Relaxed surfaces of CaSc2Te4 (C2/m)

Miller indices refer to the conventional cell with roughly a = 14.7 Å, b = 4.2 Å, c = 7.2 Å, beta = 100.1°. A slab's termination, or an adsorbate's site, needn't be the most stable one. Unless it was free, the lattice is the bulk crystal's, which may come from another functional.

A (001) slab (2 Ca, 4 Sc and 8 Te atoms), relaxed in r2SCAN+rVV10:
14
Lattice="4.2063 0 0 2.1032 7.311 0 0 0 27.5572" pbc="T T F"
Te 4.206 2.694 7.485
Sc 2.103 4.172 8.65
Te 4.206 6.188 9.287
Ca 4.206 1.045 10.096
Te 2.103 3.096 11.289
Sc 4.206 5.068 12.061
Te 2.103 6.899 12.866
Te 4.206 3.885 14.691
Sc 2.103 5.716 15.496
Te 2.103 0.377 16.269
Ca 4.206 2.429 17.461
Te 2.103 4.596 18.27
Sc 4.206 6.613 18.907
Te 4.206 0.78 20.072

A (201) slab (3 Ca, 6 Sc and 12 Te atoms), relaxed in r2SCAN+rVV10:
21
Lattice="4.2063 0 0 2.1032 11.0556 0 0 0 27.7157" pbc="T T F"
Te 4.206 0.369 7.455
Te 2.103 7.526 8.027
Sc 4.206 9.586 8.162
Ca 4.206 5.608 9.209
Te 2.103 3.302 9.752
Sc 4.206 1.213 10.189
Te 4.206 10.312 10.848
Te 4.206 6.058 12.242
Sc 2.103 4.072 12.637
Te 4.206 2.037 13.071
Ca 4.206 10.91 13.858
Te 2.103 8.728 14.644
Sc 4.206 6.693 15.079
Te 2.103 4.707 15.473
Te 2.103 0.453 16.868
Sc 2.103 9.552 17.527
Te 4.206 7.463 17.963
Ca 2.103 5.157 18.507
Sc 2.103 1.179 19.553
Te 4.206 3.239 19.689
Te 2.103 10.396 20.26

A (31-1) slab (4 Ca, 8 Sc and 16 Te atoms), relaxed in r2SCAN+rVV10:
28
Lattice="8.3389 0 0 4.1411 8.697 0 0 0 24.2439" pbc="T T F"
Te 4.145 0.436 7.098
Te 8.374 0.31 7.395
Te 8.306 4.278 7.62
Ca 6.376 6.749 7.608
Te 4.202 4.367 7.664
Sc 6.206 2.226 7.833
Sc 2.122 2.288 7.841
Ca 12.46 8.673 10.48
Sc 8.365 4.328 10.599
Sc 4.092 4.386 10.575
Te 2.106 2.272 10.669
Te 6.193 2.264 10.65
Te 6.248 6.392 10.696
Te 10.361 6.403 10.692
Te 4.11 4.333 13.548
Te 8.336 4.322 13.552
Sc 10.332 6.396 13.645
Te 4.165 8.46 13.594
Te 8.252 8.452 13.575
Sc 6.266 6.338 13.669
Ca 6.238 2.051 13.764
Sc 8.237 8.436 16.403
Sc 4.153 8.498 16.411
Ca 3.982 3.976 16.636
Te 6.156 6.358 16.58
Te 10.391 6.447 16.624
Te 6.183 1.718 16.849
Te 2.072 1.591 17.146

A (101) slab (4 Ca, 8 Sc and 16 Te atoms), relaxed in r2SCAN+rVV10:
28
Lattice="4.2063 0 0 0 17.3063 0 0 0 24.2147" pbc="T T F"
Te 0 16.916 7.128
Te 0 8.442 7.278
Te 0 12.401 7.599
Te 0 3.464 7.727
Ca 2.103 14.778 7.714
Sc 2.103 10.253 7.776
Sc 2.103 1.523 7.94
Ca 0 7.847 10.338
Sc 0 3.487 10.589
Te 2.103 5.582 10.64
Te 2.103 10.242 10.614
Sc 0 12.34 10.597
Te 2.103 1.432 10.733
Te 2.103 14.345 10.738
Te 0 7.798 13.482
Te 0 12.192 13.477
Te 0 3.648 13.575
Sc 2.103 5.743 13.626
Sc 2.103 14.196 13.618
Te 0 16.294 13.601
Ca 2.103 1.383 13.876
Sc 0 7.707 16.275
Sc 0 16.283 16.439
Te 2.103 5.766 16.487
Ca 0 11.758 16.5
Te 2.103 14.135 16.616
Te 2.103 0.788 16.936
Te 2.103 9.621 17.086
